Relaxed structures from a DFT study of an adlayer of CH3C on Ni/Si-terminated NiSi(010) (axes b < a < c)

They can include metastable forms and reference structures, such as a clean host or a free molecule. Learned potentials proposed many of the starting structures, and made any amorphous part.

A slab (C28H42Ni40Si40), relaxed in rev-vdW-DF2 with the first 32 atoms held:
150
Lattice="11.2008 0 0 -5.6004 10.3126 0 0 0 22.5" pbc="T T F"
Ni 1.742 0.04 6
Ni 7.342 0.04 6
Si -0.473 0.931 6
Si 5.128 0.931 6
Ni 1.058 2.618 6
Ni 6.659 2.618 6
Si 3.273 3.509 6
Si 8.873 3.509 6
Ni 1.742 5.196 6
Ni 7.343 5.196 6
Si -0.473 6.087 6
Si 5.128 6.087 6
Ni 1.058 7.774 6
Ni 6.659 7.774 6
Si -2.328 8.666 6
Si 3.273 8.666 6
Si 2.328 1.647 7.682
Si 7.928 1.647 7.682
Ni -1.058 2.538 7.682
Ni 4.542 2.538 7.682
Si 0.473 4.225 7.682
Si 6.073 4.225 7.682
Ni -1.742 5.117 7.682
Ni 3.858 5.117 7.682
Si -3.273 6.803 7.682
Si 2.328 6.803 7.682
Ni -1.058 7.695 7.682
Ni 4.542 7.695 7.682
Si 0.473 9.382 7.682
Si 6.073 9.382 7.682
Ni -1.742 10.273 7.682
Ni 3.858 10.273 7.682
Si -0.467 0.978 9.335
Ni 6.614 2.576 9.321
Si 3.267 3.517 9.336
Ni 7.423 5.179 9.263
Si -0.407 6.064 9.285
Si 5.23 6.179 9.268
Ni 1.039 7.804 9.337
Si -2.292 8.674 9.319
Ni 1.748 0.075 9.4
Si 8.863 3.42 9.359
Ni 1.756 5.191 9.383
Ni 6.683 7.87 9.401
Si 3.232 8.673 9.364
Ni 7.228 0.023 9.477
Si 4.987 0.893 9.499
Ni 1.105 2.609 9.498
Si -3.116 6.757 10.818
Si 6.207 4.3 10.938
Ni -1.664 5.033 10.879
Ni 4.003 5.25 10.868
Ni 3.813 10.306 10.918
Ni 4.629 2.736 10.962
Si 2.299 6.798 10.965
Ni -1.004 7.546 10.968
Si 7.828 1.73 11.06
Ni -1.14 2.511 11.127
Ni 4.447 7.751 11.065
Si 5.987 9.463 11.081
Si 0.521 4.154 11.156
Ni -1.924 9.878 11.222
Si 0.411 9.352 11.266
Si 2.061 1.429 11.352
Ni 6.656 7.619 12.272
Si 4.879 1.051 12.438
C 3.295 2.235 12.5
Si 3.481 4.134 12.697
Ni 7.535 5.256 12.659
Ni 0.878 7.463 12.738
Si 10.368 0.774 12.814
Si 5.322 5.865 12.845
Ni 7.382 0.434 12.931
Ni 6.336 3.009 12.935
Si -0.872 5.719 12.874
Ni -4.001 10.087 12.95
Si 3.093 7.745 13.062
Ni 0.502 2.671 13.172
Si 9.235 3.077 13.21
Si -2.389 8.285 13.223
Ni 1.414 4.843 13.263
C 4.904 7.561 13.399
C -3.484 6.798 13.739
C -0.818 7.357 13.733
C 4.967 4.341 13.843
C 2.035 9.07 13.822
C 5.918 1.339 13.909
C 8.912 1.258 13.914
C 0.539 0.914 14.049
C 3.03 2.301 14.008
C 7.718 3.836 13.965
C -0.612 4.212 13.984
C 2.194 6.382 14.011
H -1.697 10.221 14.196
H 2.762 1.29 14.364
C 1.904 3.217 14.392
H 3.948 2.56 14.521
C -2.616 9.67 14.453
C 5.143 8.393 14.644
H 4.509 9.286 14.634
H 6.166 8.762 14.71
C 7.395 6.782 15.201
C -0.656 7.517 15.223
C 5.583 1.115 15.348
C 4.828 4.328 15.35
C 1.953 9.1 15.325
C 8.923 1.239 15.416
H 6.416 6.35 15.43
H 5.334 0.064 15.539
C 0.501 0.859 15.531
C 7.612 3.844 15.459
C -0.622 4.534 15.464
C 2.508 6.389 15.482
H -0.445 8.561 15.465
H 0.155 6.912 15.618
H 4.918 7.835 15.572
H 4.694 1.672 15.667
H 3.814 4.093 15.651
H -1.435 5.233 15.681
H 3.093 5.499 15.673
H -3.06 6.181 15.736
H -3.778 7.768 15.66
H 1.515 10.008 15.714
H 7.921 1.288 15.832
H 9.433 2.117 15.82
H 7.112 2.938 15.805
H 5.42 3.546 15.824
H 0.291 5.033 15.793
H 5.101 5.27 15.847
H -1.553 7.242 15.791
H 3.143 7.206 15.827
H 1.369 8.291 15.75
H 2.942 9.021 15.793
H 9.393 0.36 15.858
C 1.879 3.303 15.919
H 7.048 4.671 15.871
H -5.462 10.219 15.938
H 1.485 1.019 15.957
H -0.123 1.639 15.961
H 8.572 3.846 15.97
C -2.717 9.688 15.979
H 6.347 1.392 16.09
H -0.76 3.664 16.119
H 1.653 6.336 16.178
H 2.667 2.661 16.35
H 2.036 4.307 16.317
H 3.09 0.382 16.384
H 0.945 2.979 16.371
H -1.965 9.041 16.45
H -3.681 9.383 16.395

A slab (C28H42Ni40Si40), relaxed in rev-vdW-DF2 with the first 32 atoms held:
150
Lattice="11.2008 0 0 -5.6004 10.3126 0 0 0 22.5" pbc="T T F"
Ni 1.742 0.04 6
Ni 7.342 0.04 6
Si -0.473 0.931 6
Si 5.128 0.931 6
Ni 1.058 2.618 6
Ni 6.659 2.618 6
Si 3.273 3.509 6
Si 8.873 3.509 6
Ni 1.742 5.196 6
Ni 7.343 5.196 6
Si -0.473 6.087 6
Si 5.128 6.087 6
Ni 1.058 7.774 6
Ni 6.659 7.774 6
Si -2.328 8.666 6
Si 3.273 8.666 6
Si 2.328 1.647 7.682
Si 7.928 1.647 7.682
Ni -1.058 2.538 7.682
Ni 4.542 2.538 7.682
Si 0.473 4.225 7.682
Si 6.073 4.225 7.682
Ni -1.742 5.117 7.682
Ni 3.858 5.117 7.682
Si -3.273 6.803 7.682
Si 2.328 6.803 7.682
Ni -1.058 7.695 7.682
Ni 4.542 7.695 7.682
Si 0.473 9.382 7.682
Si 6.073 9.382 7.682
Ni -1.742 10.273 7.682
Ni 3.858 10.273 7.682
Si -0.501 0.953 9.347
Ni 6.637 2.605 9.338
Ni 7.418 5.19 9.29
Si -0.451 6.108 9.336
Si 5.205 6.117 9.298
Si 3.231 8.689 9.322
Ni 7.285 0.04 9.414
Ni 1.729 0.07 9.395
Si 5.071 0.919 9.399
Ni 1.085 2.593 9.42
Si 8.877 3.443 9.372
Si 3.274 3.512 9.352
Ni 1.756 5.195 9.355
Ni 1.037 7.81 9.379
Ni 6.677 7.833 9.416
Si -2.284 8.716 9.396
Ni -1.677 5.059 10.941
Si -3.135 6.755 10.884
Ni 4.464 7.713 10.939
Ni 4.648 2.693 10.997
Si 0.475 4.153 11.005
Si 6.219 4.298 10.982
Ni 3.961 5.211 10.972
Si 2.306 6.768 11.007
Ni 3.822 10.26 10.982
Si 7.863 1.711 11.062
Ni -1.135 2.495 11.135
Ni -1.049 7.678 11.073
Si 6.015 9.432 11.089
Ni -1.835 10.195 11.142
Si 0.508 9.404 11.21
Si 1.926 1.468 11.306
C 3.474 1.761 12.341
Si 5.259 0.987 12.448
Ni 6.65 7.621 12.364
Ni 1.737 5.016 12.73
Ni 7.444 5.259 12.748
Ni 0.969 7.629 12.726
Si 10.403 0.798 12.833
Si 3.704 3.91 12.766
Si -0.592 5.673 12.869
Si 5.248 5.928 12.91
Ni -3.947 10.034 12.939
Ni 7.516 0.461 13.015
Ni 0.661 2.758 12.983
Ni 6.42 3.011 12.984
Si 3.275 8.031 12.96
Si 9.299 3.066 13.245
Si -2.364 8.145 13.267
C 4.981 7.62 13.571
C 2.312 6.545 13.722
C -0.715 7.314 13.722
C 3.209 2.108 13.799
C -3.465 6.744 13.848
C 5.12 4.322 13.908
C 2.105 9.095 13.923
C 0.646 0.988 13.954
C 6.077 1.344 14.019
C 9.019 1.282 14.008
C 2.207 3.253 14.023
C 7.803 3.858 14.001
C -0.56 4.162 13.976
H -1.61 10.155 14.112
H 2.795 1.213 14.285
H 4.143 2.311 14.324
C -2.532 9.613 14.396
C 5.244 8.395 14.842
H 6.272 8.751 14.891
H 4.618 9.292 14.857
H 3.356 5.534 15.193
C 2.689 6.386 15.158
C -0.542 7.523 15.207
C 7.477 6.755 15.321
C 0.647 1.001 15.44
C 5.691 1.123 15.443
C 5.008 4.284 15.418
C -0.484 4.537 15.436
H -0.35 8.576 15.422
C 2.052 9.066 15.428
C 9.047 1.221 15.512
C 2.115 3.399 15.541
C 7.764 3.827 15.499
H 5.41 0.079 15.622
H 6.512 6.335 15.615
H 0.293 6.949 15.607
H 3.269 7.203 15.581
H 4.81 1.708 15.739
H 0.435 5.068 15.682
H -1.297 5.233 15.671
H 0.027 1.796 15.85
H 7.307 2.9 15.846
H 4.008 4.048 15.752
H -2.949 6.157 15.819
H -1.421 7.232 15.795
H -3.658 7.743 15.771
H 5.036 7.828 15.769
H 1.516 8.211 15.829
H 0.281 0.067 15.878
H 9.562 0.35 15.921
H 1.639 1.153 15.852
H 8.047 1.197 15.939
H 1.142 3.105 15.905
H 5.621 3.509 15.869
H 2.264 4.396 15.939
H 5.276 5.228 15.909
H 1.866 6.189 15.865
H 3.043 9.03 15.892
C -2.635 9.687 15.921
H 1.558 9.932 15.853
H 9.518 2.103 15.951
H 2.828 2.726 16.044
H 8.75 3.84 15.955
H 7.211 4.634 15.965
H -0.567 3.699 16.145
H 6.445 1.382 16.204
H 3.194 0.389 16.29
H -3.614 9.43 16.335
H -1.908 9.037 16.428
